Relaxed crystal structures

PdSc2O4 (I4/mmm), relaxed in r2SCAN:
{"group": "I4/mmm", "cell": {"a": 4.426, "c": 8.285}, "sites": [["Pd", "2a", 0, 0, 0], ["Sc", "4d", 0, 0.5, 0.25], ["O", "4c", 0, 0.5, 0], ["O", "4e", 0, 0, 0.2572]]}

PdSc2O4 (P4/ncc), relaxed in r2SCAN:
{"group": "P4/ncc", "origin": 2, "cell": {"a": 7.518, "c": 5.742}, "sites": [["Pd", "4c", 0.25, 0.25, 0.4433], ["Sc", "8f", 0.0676, -0.0676, 0.25], ["O", "16g", -0.0071, 0.1771, 0.4214]]}

PdSc2O4 (P21/c), relaxed in r2SCAN:
{"group": "P2_1/n", "cell": {"a": 5.294, "b": 9.383, "c": 3.26, "beta": 90.11}, "sites": [["Pd", "2b", 0.5, 0, 0], ["Sc", "4e", 0.0464, 0.8505, 0.2791], ["O", "4e", 0.1677, 0.0712, 0.2249], ["O", "4e", 0.3064, 0.8244, 0.7876]]}

PdSc2O4 (Cmce), relaxed in r2SCAN:
{"group": "Cmce", "cell": {"a": 5.269, "b": 12.901, "c": 5.029}, "sites": [["Pd", "4a", 0, 0, 0], ["Sc", "8f", 0, 0.176, 0.4488], ["O", "8e", 0.25, 0.0693, 0.25], ["O", "8e", 0.25, 0.278, 0.25]]}

PdSc2O4 (Pbcn), relaxed in r2SCAN:
{"group": "Pbcn", "cell": {"a": 5.269, "b": 11.153, "c": 5.694}, "sites": [["Pd", "4b", 0, 0.5, 0], ["Sc", "4c", 0, 0.9341, 0.25], ["Sc", "4c", 0, 0.2206, 0.25], ["O", "8d", 0.1765, 0.0826, 0.0724], ["O", "8d", 0.2828, 0.8393, 0.0548]]}

PdSc2O4 (P21/c), relaxed in r2SCAN:
{"group": "P2_1/c", "cell": {"a": 29.303, "b": 5.131, "c": 5.556, "beta": 91.9}, "sites": [["O", "4e", 0.0274, 0.3548, 0.6661], ["Sc", "4e", 0.0382, 0.5033, 0.3121], ["O", "4e", 0.0681, 0.8033, 0.5371], ["Sc", "4e", 0.098, 0.5028, 0.7626], ["O", "4e", 0.1088, 0.3561, 0.4075], ["O", "4e", 0.1636, 0.8541, 0.2396], ["Sc", "4e", 0.1741, 0.0017, 0.8876], ["O", "4e", 0.2027, 0.3018, 0.1114], ["Sc", "4e", 0.2344, 0.0107, 0.3391], ["O", "4e", 0.2476, 0.8454, 0.9899], ["O", "4e", 0.2953, 0.3171, 0.7863], ["Sc", "4e", 0.3111, 0.503, 0.4768], ["O", "4e", 0.3486, 0.7616, 0.7288], ["Pd", "4e", 0.3793, -0.0057, 0.4814], ["O", "4e", 0.4084, 0.2515, 0.7339], ["Pd", "4e", 0.4395, 0.499, 0.4892], ["O", "4e", 0.4698, 0.7499, 0.7446], ["Pd", "2d", 0.5, 0.5, 0]]}

PdSc2O4 (Immm), relaxed in r2SCAN:
{"group": "Immm", "cell": {"a": 3.198, "b": 10.401, "c": 5.273}, "sites": [["Pd", "2a", 0, 0, 0], ["Sc", "4g", 0, 0.3043, 0], ["O", "8l", 0, 0.1468, 0.2524]]}

PdSc2O4 (P-1), relaxed in r2SCAN:
{"group": "P-1", "cell": {"a": 3.243, "b": 5.405, "c": 5.396, "alpha": 111.86, "beta": 90.31, "gamma": 92.94}, "sites": [["Pd", "1g", 0, 0.5, 0.5], ["Sc", "2i", 0.2544, 0.2288, 0.9397], ["O", "2i", 0.7646, 0.1795, 0.1825], ["O", "2i", 0.2358, 0.6418, 0.2254]]}

PdSc2O4 (P2/c), relaxed in r2SCAN:
{"group": "P2/c", "cell": {"a": 5.91, "b": 5.897, "c": 5.824, "beta": 120.2}, "sites": [["Pd", "2e", 0, 0.1281, 0.75], ["Sc", "2e", 0, 0.6263, 0.75], ["Sc", "2f", 0.5, 0.1281, 0.75], ["O", "4g", 0.2773, 0.8845, 0.8234], ["O", "4g", 0.2122, 0.3707, 0.6899]]}

PdSc2O4 (P21/c), relaxed in r2SCAN:
{"group": "P2_1/c", "cell": {"a": 10.716, "b": 3.272, "c": 10.593, "beta": 119.65}, "sites": [["Pd", "2a", 0, 0, 0], ["Pd", "2d", 0.5, 0.5, 0], ["Sc", "4e", 0.8499, 0.2541, 0.6987], ["O", "4e", 0.0704, 0.2318, 0.8691], ["O", "4e", 0.8258, 0.7642, 0.8164], ["Sc", "4e", 0.3501, 0.2301, 0.1516], ["O", "4e", 0.5701, 0.2495, 0.1999], ["O", "4e", 0.3251, 0.7242, 0.0099]]}

PtSc2O4 (P21/c), no spin, relaxed in r2SCAN:
{"group": "P2_1/c", "cell": {"a": 3.307, "b": 5.267, "c": 9.407, "beta": 93.17}, "sites": [["Pt", "2c", 0, 0.5, 0], ["Sc", "4e", 0.2622, 0.0482, 0.851], ["O", "4e", 0.2338, 0.1648, 0.0726], ["O", "4e", 0.769, 0.3074, 0.8236]]}

PtSc2O4 (Cmce), no spin, relaxed in r2SCAN:
{"group": "Cmce", "cell": {"a": 5.24, "b": 13.201, "c": 5.008}, "sites": [["Pt", "4a", 0, 0, 0], ["Sc", "8f", 0, 0.1763, 0.4543], ["O", "8e", 0.25, 0.0702, 0.25], ["O", "8e", 0.25, 0.274, 0.25]]}

PtSc2O4 (Immm), no spin, relaxed in r2SCAN:
{"group": "Immm", "cell": {"a": 3.22, "b": 10.482, "c": 5.241}, "sites": [["Pt", "2a", 0, 0, 0], ["Sc", "4g", 0, 0.3059, 0], ["O", "8l", 0, 0.1481, 0.2513]]}

PdSc2O4 (Immm), relaxed in r2SCAN:
{"group": "Immm", "cell": {"a": 3.369, "b": 3.587, "c": 14.522}, "sites": [["Pd", "2a", 0, 0, 0], ["Sc", "4i", 0, 0, 0.3256], ["O", "4j", 0.5, 0, 0.2267], ["O", "4j", 0.5, 0, 0.4167]]}

PdSc2O4 (P21/c), relaxed in r2SCAN:
{"group": "P2_1/c", "cell": {"a": 3.241, "b": 5.81, "c": 8.736, "beta": 93.27}, "sites": [["Pd", "2a", 0, 0, 0], ["Sc", "4e", 0.2681, 0.0746, 0.6551], ["O", "4e", 0.2105, 0.0713, 0.2208], ["O", "4e", 0.2504, 0.6821, 0.9888]]}
